Relaxed point defects in Y2Cu5Al3Be2 (C2/m)

Each is one defect in a periodic cell, named by the atoms that it adds and removes. Nearby atoms may have rearranged, and its site needn't be the most stable one. Unless it was free, the lattice is the bulk crystal's, which may come from another functional.

One Y vacancy (Al12Be8Cu20Y7), relaxed in r2SCAN:
47
Lattice="-2.298 8.0133 4.4371 2.298 8.0133 -4.4371 -10.0144 0 0.0291" pbc="T T T"
Al -5.181 8.028 -4.347
Cu -5.261 5.998 -2.882
Cu -0.222 6.034 -2.91
Cu -5.335 10.033 -2.93
Cu -0.165 9.998 -2.931
Al -3.856 3.992 -2.192
Be -1.317 4.034 -2.227
Al -8.827 8.03 -2.219
Cu -3.85 8.023 -2.215
Be -1.4 8.028 -2.248
Cu -8.873 12.031 -2.158
Be -1.289 11.997 -2.186
Be -6.245 7.994 -2.082
Cu -7.483 10.012 -1.644
Cu -2.449 10.027 -1.561
Cu -7.486 6.019 -1.509
Cu -2.449 5.987 -1.523
Y -5.007 2.003 0.015
Al -7.624 3.976 -0.026
Y -5.007 6.016 0.015
Y 0 6.061 0
Al -2.552 8.04 -0.047
Y -5.007 10.015 0.015
Y 0 10.002 0
Al -7.55 11.984 -0.021
Y 0 13.947 0
Y -5.007 14.026 0.015
Al -2.391 3.976 0.055
Al -7.462 8.04 0.076
Al -2.464 11.984 0.05
Cu -2.529 6.019 1.538
Cu -7.565 5.987 1.552
Cu -7.565 10.027 1.59
Cu -2.531 10.012 1.673
Be -3.769 7.994 2.111
Al -6.158 3.992 2.221
Cu -6.165 8.023 2.244
Al -1.187 8.03 2.248
Be -8.726 11.997 2.215
Cu -1.142 12.031 2.187
Be -8.698 4.034 2.256
Be -8.614 8.028 2.277
Cu -9.792 6.034 2.939
Cu -4.754 5.998 2.911
Cu -9.85 9.998 2.96
Cu -4.68 10.033 2.959
Al -4.833 8.028 4.376

One Cu vacancy (Al12Be8Cu19Y8), relaxed in r2SCAN:
47
Lattice="-2.298 8.0133 4.4371 2.298 8.0133 -4.4371 -10.0144 0 0.0291" pbc="T T T"
Al -5.176 8.005 -4.353
Cu -5.238 5.968 -2.889
Cu -0.237 6.02 -2.895
Cu -5.198 10.028 -2.904
Cu -0.269 9.997 -2.902
Be -1.423 8.016 -2.257
Be -1.288 4.001 -2.163
Al -8.852 8.03 -2.187
Be -6.273 7.961 -2.154
Cu -3.872 8.008 -2.198
Al -3.873 12.025 -2.195
Be -1.276 12.005 -2.167
Cu -7.481 6.011 -1.528
Cu -2.471 5.995 -1.523
Cu -2.483 10.033 -1.541
Al -7.551 11.98 -0.062
Y -5.009 1.999 0.005
Al -7.58 4.008 -0.023
Y -10.011 6.018 0.027
Y -5.016 6.013 0.008
Al -2.562 8.035 -0.047
Y -9.974 10.017 -0.001
Y -5.065 10.011 -0.034
Y -10.01 14.013 0.033
Y -5.008 14.02 0.016
Y -10.002 2.016 0.124
Al -2.442 3.999 0.066
Al -7.454 8.032 0.054
Al -2.454 12.001 0.063
Cu -2.558 6.039 1.532
Cu -7.536 6.02 1.555
Cu -7.551 10.023 1.574
Cu -2.545 10.005 1.565
Cu -11.156 4.018 2.25
Be -8.704 4.053 2.19
Cu -6.158 8.021 2.235
Be -3.725 8.028 2.182
Al -1.156 8.024 2.222
Be -8.72 12.007 2.189
Al -6.152 12.005 2.218
Cu -1.152 12.01 2.22
Be -8.597 8.016 2.274
Cu -9.777 6.024 2.917
Cu -4.761 5.997 2.91
Cu -9.782 10.002 2.927
Cu -4.757 10.031 2.901
Al -4.843 8.019 4.394

One Be vacancy (Al12Be7Cu20Y8), relaxed in r2SCAN:
47
Lattice="-2.298 8.0133 4.4371 2.298 8.0133 -4.4371 -10.0144 0 0.0291" pbc="T T T"
Al -5.19 8.013 -4.32
Cu -5.23 5.99 -2.874
Cu -0.228 6.027 -2.89
Cu -5.23 10.037 -2.874
Cu -0.228 10 -2.89
Cu -3.813 8.013 -2.255
Al -3.853 3.998 -2.2
Be -1.289 4.016 -2.166
Al -8.841 8.013 -2.192
Be -1.401 8.013 -2.241
Be -1.289 12.01 -2.166
Cu -7.501 6.009 -1.507
Cu -2.475 5.998 -1.531
Cu -7.501 10.018 -1.507
Cu -2.475 10.029 -1.531
Al -2.569 8.013 -0.05
Y -5.005 1.998 0.016
Y -0.006 2.059 -0.018
Al -7.563 4.004 -0.029
Y -5.004 5.971 0.021
Y -0.006 6.01 0.004
Y -0.006 10.016 0.004
Y -5.004 10.056 0.021
Al -7.563 12.023 -0.029
Y -5.005 14.029 0.016
Y -0.006 13.968 -0.018
Al -2.454 4.007 0.063
Al -7.479 8.013 0.067
Al -2.454 12.019 0.063
Cu -2.546 6.031 1.539
Cu -2.546 9.996 1.539
Cu -7.545 5.996 1.559
Cu -7.545 10.03 1.559
Be -8.722 3.999 2.201
Al -6.151 4.015 2.238
Cu -1.157 4.026 2.219
Cu -6.143 8.013 2.196
Be -3.732 8.013 2.161
Al -1.166 8.013 2.247
Be -8.722 12.027 2.201
Cu -1.157 12 2.219
Be -8.602 8.013 2.293
Cu -9.772 6.025 2.924
Cu -4.767 6 2.906
Cu -9.772 10.001 2.924
Cu -4.767 10.027 2.906
Al -4.842 8.013 4.386

One Al vacancy (Al11Be8Cu20Y8), relaxed in r2SCAN:
47
Lattice="-2.298 8.0133 4.4371 2.298 8.0133 -4.4371 -10.0144 0 0.0291" pbc="T T T"
Al -5.166 8.013 -4.363
Cu -5.255 6.008 -2.869
Cu -0.258 6.047 -2.909
Cu -5.255 10.018 -2.869
Cu -0.258 9.98 -2.909
Be -1.469 8.013 -2.304
Al -3.858 4.01 -2.204
Be -1.282 4.002 -2.156
Cu 1.149 4.046 -2.219
Cu -3.858 8.013 -2.204
Al -3.858 12.016 -2.204
Be -1.282 12.024 -2.156
Cu 1.149 11.981 -2.219
Be -6.247 8.013 -2.104
Cu -7.459 6.047 -1.499
Cu -2.461 6.008 -1.539
Cu -7.459 9.98 -1.499
Cu -2.461 10.018 -1.539
Y -10.022 2.008 0.05
Y -5.018 2.018 -0.006
Al -7.575 3.998 -0.033
Y -4.996 5.995 0.035
Y 0.007 6.005 -0.021
Al -7.447 8.013 0.034
Al -2.55 8.013 -0.045
Y -4.996 10.032 0.035
Y 0.007 10.022 -0.021
Al -7.575 12.029 -0.033
Y -10.022 14.018 0.05
Y -5.018 14.008 -0.006
Al -2.44 4.015 0.062
Al -2.44 12.011 0.062
Cu -7.551 6.004 1.539
Cu -7.551 10.023 1.539
Cu -2.518 6.017 1.563
Cu -2.518 10.009 1.563
Be -8.732 4.011 2.186
Be -8.606 8.013 2.245
Cu -6.156 8.013 2.233
Be -3.707 8.013 2.221
Al -1.149 8.013 2.219
Be -8.732 12.016 2.186
Cu -9.794 6.017 2.903
Cu -4.761 6.004 2.928
Cu -9.794 10.009 2.903
Cu -4.761 10.023 2.928
Al -4.865 8.013 4.432
